Relaxed structures: Fm-3m GeTe(100) on Pnma BaCu2Se2(100)

5 cells of GeTe(100) on 2 of BaCu2Se2(100), with [011] along [010]; the film is strained by +2.3% and −0.7% in the plane and +0.1% along its normal. The learned potential PET-MAD placed the film on the substrate, for up to three pairs of terminations. DFT then relaxed up to 6 Å on each side of the interface, with the rest of the substrate held and the rest of the film rigid, and the same atoms of each slab alone.

The interface (20 Ba, 40 Cu, 40 Ge, 40 Se and 40 Te atoms), relaxed in r2SCAN+rVV10:
180
Lattice="4.1754 0 0 0 21.5032 0 0 0 60.48" pbc="T T F"
Se 3.13 4.969 7.2
Se 3.13 15.721 7.2
Ba 1.041 7.089 8.034
Ba 1.041 17.84 8.034
Ba 3.131 2.05 8.311
Ba 3.131 12.801 8.311
Se 1.044 10.358 8.766
Se 1.044 21.11 8.766
Cu 3.12 4.954 9.63
Cu 3.12 15.706 9.63
Cu 3.131 9.573 9.831
Cu 3.131 20.325 9.831
Se 1.044 3.571 10.333
Se 1.044 14.322 10.333
Se 3.131 7.217 10.653
Se 3.131 17.969 10.653
Cu 1.043 1.117 10.918
Cu 1.043 11.869 10.918
Cu 1.039 5.888 11.227
Cu 1.039 16.64 11.227
Se 3.13 0.394 11.931
Se 3.13 11.146 11.931
Ba 1.044 8.845 12.742
Ba 1.044 19.597 12.742
Ba 3.131 3.469 12.905
Ba 3.131 14.221 12.905
Se 1.044 5.796 13.688
Se 1.044 16.548 13.688
Cu 3.131 0.466 14.462
Cu 3.131 11.217 14.462
Cu 3.131 6.573 14.678
Cu 3.131 17.325 14.678
Se 1.044 1.822 14.995
Se 1.044 12.573 14.995
Se 3.131 8.93 15.407
Se 3.131 19.681 15.407
Cu 1.044 4.179 15.725
Cu 1.044 14.93 15.725
Cu 1.044 10.286 15.941
Cu 1.044 21.037 15.941
Se 3.131 4.955 16.715
Se 3.131 15.707 16.715
Ba 1.044 7.282 17.497
Ba 1.044 18.034 17.497
Ba 3.131 1.906 17.661
Ba 3.131 12.658 17.661
Se 1.044 10.331 18.443
Se 1.044 21.083 18.443
Cu 3.131 4.91 19.217
Cu 3.131 15.662 19.217
Cu 3.131 9.554 19.433
Cu 3.131 20.306 19.433
Se 1.044 3.554 19.751
Se 1.044 14.306 19.751
Se 3.131 7.198 20.163
Se 3.131 17.949 20.163
Cu 1.044 1.197 20.48
Cu 1.044 11.949 20.48
Cu 1.044 5.842 20.696
Cu 1.044 16.593 20.696
Se 3.131 0.42 21.471
Se 3.131 11.172 21.471
Ba 1.044 8.845 22.253
Ba 1.044 19.597 22.253
Ba 3.131 3.469 22.416
Ba 3.131 14.221 22.416
Se 1.044 5.796 23.198
Se 1.044 16.548 23.198
Cu 3.131 0.466 23.973
Cu 3.131 11.217 23.973
Cu 3.131 6.573 24.189
Cu 3.131 17.325 24.189
Se 1.044 1.822 24.506
Se 1.044 12.573 24.506
Se 3.131 8.93 24.918
Se 3.131 19.681 24.918
Cu 1.044 4.161 25.236
Cu 1.044 20.997 25.229
Cu 1.044 14.923 25.251
Cu 1.044 10.265 25.473
Se 3.132 4.929 26.147
Se 3.132 15.716 26.207
Ba 1.044 7.243 26.956
Ba 3.132 12.581 27.078
Ba 1.044 18.017 27.094
Ba 3.132 1.867 27.204
Se 1.044 10.345 28.074
Se 1.044 21.07 28.52
Cu 3.132 4.898 28.701
Cu 3.132 9.453 28.732
Cu 3.132 15.442 28.71
Se 1.044 3.625 29.026
Se 1.044 14.057 29.021
Cu 3.132 20.081 29.145
Se 3.133 7.234 29.558
Se 3.133 17.674 29.717
Cu 1.045 5.92 29.936
Cu 1.045 1.433 29.986
Cu 1.045 16.273 30.03
Cu 1.044 11.955 30.119
Te 1.05 10.45 32.16
Ge 3.137 8.488 32.3
Ge 3.136 13.245 32.287
Ge 3.136 17.522 32.425
Te 1.048 19.371 32.439
Te 1.049 1.989 32.465
Te 1.049 6.207 32.542
Te 1.048 15.142 32.458
Ge 3.136 0.129 32.564
Ge 3.137 4.328 32.572
Ge 1.048 10.892 35.08
Te 3.135 12.83 35.096
Ge 1.048 19.446 35.249
Te 3.136 8.495 35.272
Ge 1.048 15.263 35.31
Ge 1.048 2.215 35.446
Te 3.135 4.156 35.359
Ge 1.048 6.588 35.38
Te 3.135 17.157 35.426
Te 3.135 21.401 35.354
Te 1.049 2.08 38.35
Ge 3.137 4.231 38.35
Te 1.049 6.381 38.35
Ge 3.137 8.531 38.35
Te 1.049 10.681 38.35
Ge 3.137 12.832 38.35
Te 1.049 14.982 38.35
Ge 3.137 17.132 38.35
Te 1.049 19.283 38.35
Ge 3.137 21.433 38.35
Ge 1.049 2.08 41.327
Te 3.137 4.231 41.327
Ge 1.049 6.381 41.327
Te 3.137 8.531 41.327
Ge 1.049 10.681 41.327
Te 3.137 12.832 41.327
Ge 1.049 14.982 41.327
Te 3.137 17.132 41.327
Ge 1.049 19.283 41.327
Te 3.137 21.433 41.327
Te 1.049 2.08 44.304
Ge 3.137 4.231 44.304
Te 1.049 6.381 44.304
Ge 3.137 8.531 44.304
Te 1.049 10.681 44.304
Ge 3.137 12.832 44.304
Te 1.049 14.982 44.304
Ge 3.137 17.132 44.304
Te 1.049 19.283 44.304
Ge 3.137 21.433 44.304
Ge 1.049 2.08 47.281
Te 3.137 4.231 47.281
Ge 1.049 6.381 47.281
Te 3.137 8.531 47.281
Ge 1.049 10.681 47.281
Te 3.137 12.832 47.281
Ge 1.049 14.982 47.281
Te 3.137 17.132 47.281
Ge 1.049 19.283 47.281
Te 3.137 21.433 47.281
Te 1.051 1.954 50.331
Te 1.051 6.255 50.331
Te 1.051 10.556 50.331
Te 1.051 14.856 50.331
Te 1.051 19.157 50.331
Ge 3.135 0.044 50.433
Ge 3.135 4.345 50.433
Ge 3.135 8.646 50.433
Ge 3.135 12.946 50.433
Ge 3.135 17.247 50.433
Ge 1.05 2.264 53.109
Ge 1.05 6.564 53.109
Ge 1.05 10.865 53.109
Ge 1.05 15.165 53.109
Ge 1.05 19.466 53.109
Te 3.139 4.091 53.267
Te 3.139 8.391 53.267
Te 3.139 12.692 53.267
Te 3.139 16.993 53.267
Te 3.139 21.293 53.267

The strained slab of Fm-3m GeTe(100) alone (40 Ge and 40 Te atoms), relaxed in r2SCAN+rVV10:
80
Lattice="4.1754 0 0 0 21.5032 0 0 0 34.56" pbc="T T F"
Te 1.05 2.088 6.83
Te 1.05 6.387 6.833
Te 1.05 10.691 6.832
Te 1.049 14.994 6.832
Te 1.05 19.295 6.831
Ge 3.136 0.222 7.028
Ge 3.136 4.518 7.029
Ge 3.136 8.822 7.031
Ge 3.136 13.125 7.03
Ge 3.136 17.427 7.031
Ge 1.047 2.299 9.645
Ge 1.047 6.6 9.648
Ge 1.047 10.901 9.648
Ge 1.047 15.202 9.648
Ge 1.047 19.502 9.647
Te 3.136 4.258 9.777
Te 3.135 8.559 9.778
Te 3.135 12.86 9.778
Te 3.135 17.16 9.777
Te 3.135 21.46 9.776
Ge 3.137 0.031 12.818
Te 1.05 2.181 12.818
Ge 3.137 4.332 12.818
Te 1.05 6.482 12.818
Ge 3.137 8.632 12.818
Te 1.05 10.783 12.818
Ge 3.137 12.933 12.818
Te 1.05 15.083 12.818
Ge 3.137 17.234 12.818
Te 1.05 19.384 12.818
Te 3.137 0.031 15.795
Ge 1.05 2.181 15.795
Te 3.137 4.332 15.795
Ge 1.05 6.482 15.795
Te 3.137 8.632 15.795
Ge 1.05 10.783 15.795
Te 3.137 12.933 15.795
Ge 1.05 15.083 15.795
Te 3.137 17.234 15.795
Ge 1.05 19.384 15.795
Ge 3.137 0.031 18.771
Te 1.05 2.181 18.771
Ge 3.137 4.332 18.771
Te 1.05 6.482 18.771
Ge 3.137 8.632 18.771
Te 1.05 10.783 18.771
Ge 3.137 12.933 18.771
Te 1.05 15.083 18.771
Ge 3.137 17.234 18.771
Te 1.05 19.384 18.771
Te 3.137 0.031 21.748
Ge 1.05 2.181 21.748
Te 3.137 4.332 21.748
Ge 1.05 6.482 21.748
Te 3.137 8.632 21.748
Ge 1.05 10.783 21.748
Te 3.137 12.933 21.748
Ge 1.05 15.083 21.748
Te 3.137 17.234 21.748
Ge 1.05 19.384 21.748
Te 1.051 2.055 24.799
Te 1.051 6.356 24.799
Te 1.051 10.657 24.799
Te 1.051 14.957 24.799
Te 1.051 19.258 24.799
Ge 3.136 0.145 24.9
Ge 3.136 4.446 24.9
Ge 3.136 8.747 24.9
Ge 3.136 13.047 24.9
Ge 3.136 17.348 24.9
Ge 1.051 2.365 27.576
Ge 1.051 6.665 27.576
Ge 1.051 10.966 27.576
Ge 1.051 15.267 27.576
Ge 1.051 19.567 27.576
Te 3.139 4.192 27.735
Te 3.139 8.493 27.735
Te 3.139 12.793 27.735
Te 3.139 17.094 27.735
Te 3.139 21.395 27.735

The interface (20 Ba, 40 Cu, 40 Ge, 40 Se and 40 Te atoms), relaxed in r2SCAN+rVV10:
180
Lattice="4.1754 0 0 0 21.5032 0 0 0 60.48" pbc="T T F"
Cu 3.131 0.571 7.213
Cu 3.131 11.322 7.213
Se 1.043 1.733 7.307
Se 1.043 12.485 7.307
Cu 3.126 6.702 7.593
Cu 3.126 17.454 7.593
Se 3.131 8.948 7.775
Se 3.131 19.7 7.775
Cu 1.044 3.889 8.274
Cu 1.044 14.64 8.274
Cu 1.043 10.225 8.364
Cu 1.043 20.977 8.364
Se 3.131 4.876 8.945
Se 3.131 15.627 8.945
Ba 1.04 7.314 9.977
Ba 1.04 18.066 9.977
Ba 3.131 1.835 10.104
Ba 3.131 12.587 10.104
Se 1.044 10.33 10.885
Se 1.044 21.082 10.885
Cu 3.128 4.884 11.623
Cu 3.128 15.636 11.623
Cu 3.131 9.554 11.829
Cu 3.131 20.306 11.829
Se 1.044 3.554 12.146
Se 1.044 14.306 12.146
Se 3.131 7.198 12.558
Se 3.131 17.949 12.558
Cu 1.044 1.197 12.876
Cu 1.044 11.949 12.876
Cu 1.044 5.842 13.092
Cu 1.044 16.593 13.092
Se 3.131 0.42 13.866
Se 3.131 11.172 13.866
Ba 1.044 8.845 14.648
Ba 1.044 19.597 14.648
Ba 3.131 3.469 14.812
Ba 3.131 14.221 14.812
Se 1.044 5.796 15.594
Se 1.044 16.548 15.594
Cu 3.131 0.466 16.368
Cu 3.131 11.217 16.368
Cu 3.131 6.573 16.584
Cu 3.131 17.325 16.584
Se 1.044 1.822 16.901
Se 1.044 12.573 16.901
Se 3.131 8.93 17.314
Se 3.131 19.681 17.314
Cu 1.044 4.179 17.631
Cu 1.044 14.93 17.631
Cu 1.044 10.286 17.847
Cu 1.044 21.037 17.847
Se 3.131 4.955 18.621
Se 3.131 15.707 18.621
Ba 1.044 7.282 19.404
Ba 1.044 18.034 19.404
Ba 3.131 1.906 19.567
Ba 3.131 12.658 19.567
Se 1.044 10.331 20.349
Se 1.044 21.083 20.349
Cu 3.131 4.91 21.123
Cu 3.131 15.662 21.123
Cu 3.131 9.554 21.339
Cu 3.131 20.306 21.339
Se 1.044 3.554 21.657
Se 1.044 14.306 21.657
Se 3.131 7.198 22.069
Se 3.131 17.949 22.069
Cu 1.044 1.197 22.386
Cu 1.044 11.949 22.386
Cu 1.044 5.842 22.602
Cu 1.044 16.593 22.602
Se 3.131 0.42 23.377
Se 3.131 11.172 23.377
Ba 1.044 8.845 24.159
Ba 1.044 19.597 24.159
Ba 3.131 3.484 24.333
Ba 3.13 14.255 24.297
Se 1.043 5.814 25.101
Se 1.043 16.566 25.086
Cu 3.13 11.222 25.849
Cu 3.131 0.462 25.883
Cu 3.131 6.515 26.196
Cu 3.13 17.258 26.173
Se 1.042 12.659 26.353
Se 1.042 1.872 26.451
Se 3.13 8.933 26.846
Se 3.128 19.658 26.811
Cu 1.044 4.28 27.209
Cu 1.041 10.348 27.216
Cu 1.04 15.055 27.164
Cu 1.04 21.017 27.256
Se 3.132 5.052 28.241
Se 3.128 15.801 28.228
Ba 3.127 12.731 28.943
Ba 1.045 7.392 29.045
Ba 3.127 1.927 29.069
Ba 1.039 18.092 29.058
Se 1.038 10.528 29.687
Se 1.038 21.181 29.729
Te 3.119 18.496 32.104
Ge 1.03 11.354 32.165
Ge 1.031 20.48 32.183
Te 3.115 5.43 32.346
Te 3.115 13.964 32.326
Ge 1.027 15.835 32.339
Te 3.118 1.222 32.544
Te 3.117 9.547 32.488
Ge 1.029 3.093 32.602
Ge 1.027 7.277 32.636
Ge 3.117 18.192 35.015
Te 1.028 16.229 35.08
Te 1.028 3.307 35.337
Ge 3.115 5.252 35.316
Ge 3.116 9.57 35.264
Ge 3.116 13.751 35.27
Ge 3.116 0.876 35.382
Te 1.028 7.571 35.351
Te 1.028 11.85 35.364
Te 1.028 20.487 35.386
Te 3.116 1.137 38.329
Ge 1.028 3.287 38.329
Te 3.116 5.437 38.329
Ge 1.028 7.588 38.329
Te 3.116 9.738 38.329
Ge 1.028 11.888 38.329
Te 3.116 14.039 38.329
Ge 1.028 16.189 38.329
Te 3.116 18.339 38.329
Ge 1.028 20.49 38.329
Ge 3.116 1.137 41.306
Te 1.028 3.287 41.306
Ge 3.116 5.437 41.306
Te 1.028 7.588 41.306
Ge 3.116 9.738 41.306
Te 1.028 11.888 41.306
Ge 3.116 14.039 41.306
Te 1.028 16.189 41.306
Ge 3.116 18.339 41.306
Te 1.028 20.49 41.306
Te 3.116 1.137 44.283
Ge 1.028 3.287 44.283
Te 3.116 5.437 44.283
Ge 1.028 7.588 44.283
Te 3.116 9.738 44.283
Ge 1.028 11.888 44.283
Te 3.116 14.039 44.283
Ge 1.028 16.189 44.283
Te 3.116 18.339 44.283
Ge 1.028 20.49 44.283
Ge 3.116 1.137 47.26
Te 1.028 3.287 47.26
Ge 3.116 5.437 47.26
Te 1.028 7.588 47.26
Ge 3.116 9.738 47.26
Te 1.028 11.888 47.26
Ge 3.116 14.039 47.26
Te 1.028 16.189 47.26
Ge 3.116 18.339 47.26
Te 1.028 20.49 47.26
Te 3.118 1.011 50.31
Te 3.118 5.311 50.31
Te 3.118 9.612 50.31
Te 3.118 13.913 50.31
Te 3.118 18.213 50.31
Ge 1.027 3.402 50.412
Ge 1.027 7.702 50.412
Ge 1.027 12.003 50.412
Ge 1.027 16.303 50.412
Ge 1.027 20.604 50.412
Ge 3.117 1.32 53.088
Ge 3.117 5.621 53.088
Ge 3.117 9.921 53.088
Ge 3.117 14.222 53.088
Ge 3.117 18.523 53.088
Te 1.03 3.147 53.246
Te 1.03 7.448 53.246
Te 1.03 11.749 53.246
Te 1.03 16.049 53.246
Te 1.03 20.35 53.246

The interface (20 Ba, 40 Cu, 40 Ge, 40 Se and 40 Te atoms), relaxed in r2SCAN+rVV10:
180
Lattice="4.1754 0 0 0 21.5032 0 0 0 60.48" pbc="T T F"
Ba 3.128 3.75 7.061
Ba 3.128 14.502 7.061
Se 1.042 5.989 7.356
Se 1.042 16.741 7.356
Cu 3.128 7.029 7.851
Cu 3.128 17.78 7.851
Cu 3.134 0.567 8.552
Se 1.043 1.842 8.606
Cu 3.134 11.319 8.552
Se 1.043 12.594 8.606
Se 3.13 9.015 9.111
Se 3.13 19.766 9.111
Cu 1.041 4.359 9.392
Cu 1.041 15.11 9.392
Cu 1.045 10.213 9.676
Cu 1.045 20.964 9.676
Se 3.13 4.92 10.463
Se 3.13 15.671 10.463
Ba 1.041 7.297 11.132
Ba 1.041 18.049 11.132
Ba 3.131 1.909 11.501
Ba 3.131 12.661 11.501
Se 1.044 10.331 12.165
Se 1.044 21.083 12.165
Cu 3.131 4.91 12.94
Cu 3.131 15.662 12.94
Cu 3.131 9.554 13.156
Cu 3.131 20.306 13.156
Se 1.044 3.554 13.473
Se 1.044 14.306 13.473
Se 3.131 7.198 13.885
Se 3.131 17.949 13.885
Cu 1.044 1.197 14.203
Cu 1.044 11.949 14.203
Cu 1.044 5.842 14.419
Cu 1.044 16.593 14.419
Se 3.131 0.42 15.193
Se 3.131 11.172 15.193
Ba 1.044 8.845 15.975
Ba 1.044 19.597 15.975
Ba 3.131 3.469 16.139
Ba 3.131 14.221 16.139
Se 1.044 5.796 16.921
Se 1.044 16.548 16.921
Cu 3.131 0.466 17.695
Cu 3.131 11.217 17.695
Cu 3.131 6.573 17.911
Cu 3.131 17.325 17.911
Se 1.044 1.822 18.229
Se 1.044 12.573 18.229
Se 3.131 8.93 18.641
Se 3.131 19.681 18.641
Cu 1.044 4.179 18.958
Cu 1.044 14.93 18.958
Cu 1.044 10.286 19.174
Cu 1.044 21.037 19.174
Se 3.131 4.955 19.949
Se 3.131 15.707 19.949
Ba 1.044 7.282 20.731
Ba 1.044 18.034 20.731
Ba 3.131 1.906 20.894
Ba 3.131 12.658 20.894
Se 1.044 10.331 21.676
Se 1.044 21.083 21.676
Cu 3.131 4.91 22.451
Cu 3.131 15.662 22.451
Cu 3.131 9.554 22.667
Cu 3.131 20.306 22.667
Se 1.044 3.554 22.984
Se 1.044 14.306 22.984
Se 3.131 7.198 23.396
Se 3.131 17.949 23.396
Cu 1.044 1.197 23.713
Cu 1.044 11.949 23.713
Cu 1.044 5.842 23.929
Cu 1.044 16.593 23.929
Se 3.132 0.436 24.648
Se 3.132 11.154 24.724
Ba 1.044 19.674 25.297
Ba 1.044 8.828 25.425
Ba 3.132 3.447 25.82
Ba 3.132 14.096 25.825
Se 1.045 5.831 26.372
Se 1.044 16.521 26.386
Cu 3.132 17.513 26.905
Cu 3.132 0.42 27.159
Cu 3.132 11.163 27.299
Cu 3.133 6.45 27.387
Se 1.044 1.572 27.706
Se 1.045 12.39 27.893
Se 3.132 19.578 28.186
Se 3.133 8.796 28.306
Cu 1.044 20.816 28.298
Cu 1.045 10.068 28.374
Cu 1.045 3.487 29.057
Se 3.133 4.516 29.239
Ba 1.045 17.479 29.481
Ba 1.046 6.763 29.835
Cu 1.046 13.841 29.823
Se 3.134 15.101 29.826
Te 1.053 0.095 32.399
Ge 3.138 15.323 32.377
Te 1.051 13.019 32.475
Ge 3.139 2.614 32.554
Te 1.052 4.464 32.59
Te 1.052 8.852 32.614
Ge 3.141 19.732 32.62
Ge 3.139 11.181 32.668
Te 1.052 17.212 32.726
Ge 3.138 6.966 32.769
Ge 1.052 0.322 35.242
Te 3.139 2.29 35.354
Ge 1.051 4.618 35.382
Te 3.14 19.477 35.409
Te 3.139 6.595 35.457
Ge 1.052 8.993 35.508
Te 3.139 10.918 35.473
Ge 1.052 13.316 35.484
Ge 1.052 17.485 35.507
Te 3.139 15.195 35.592
Te 1.052 0.166 38.504
Ge 3.14 2.316 38.504
Te 1.052 4.467 38.504
Ge 3.14 6.617 38.504
Te 1.052 8.767 38.504
Ge 3.14 10.918 38.504
Te 1.052 13.068 38.504
Ge 3.14 15.218 38.504
Te 1.052 17.369 38.504
Ge 3.14 19.519 38.504
Ge 1.052 0.166 41.481
Te 3.14 2.316 41.481
Ge 1.052 4.467 41.481
Te 3.14 6.617 41.481
Ge 1.052 8.767 41.481
Te 3.14 10.918 41.481
Ge 1.052 13.068 41.481
Te 3.14 15.218 41.481
Ge 1.052 17.369 41.481
Te 3.14 19.519 41.481
Te 1.052 0.166 44.458
Ge 3.14 2.316 44.458
Te 1.052 4.467 44.458
Ge 3.14 6.617 44.458
Te 1.052 8.767 44.458
Ge 3.14 10.918 44.458
Te 1.052 13.068 44.458
Ge 3.14 15.218 44.458
Te 1.052 17.369 44.458
Ge 3.14 19.519 44.458
Ge 1.052 0.166 47.434
Te 3.14 2.316 47.434
Ge 1.052 4.467 47.434
Te 3.14 6.617 47.434
Ge 1.052 8.767 47.434
Te 3.14 10.918 47.434
Ge 1.052 13.068 47.434
Te 3.14 15.218 47.434
Ge 1.052 17.369 47.434
Te 3.14 19.519 47.434
Te 1.054 0.04 50.485
Te 1.054 4.341 50.485
Te 1.054 8.641 50.485
Te 1.054 12.942 50.485
Te 1.054 17.242 50.485
Ge 3.139 2.431 50.586
Ge 3.139 6.731 50.586
Ge 3.139 11.032 50.586
Ge 3.139 15.333 50.586
Ge 3.139 19.633 50.586
Ge 1.053 0.349 53.262
Ge 1.053 4.65 53.262
Ge 1.053 8.951 53.262
Ge 1.053 13.251 53.262
Ge 1.053 17.552 53.262
Te 3.142 2.177 53.421
Te 3.142 6.477 53.421
Te 3.142 10.778 53.421
Te 3.142 15.079 53.421
Te 3.142 19.379 53.421
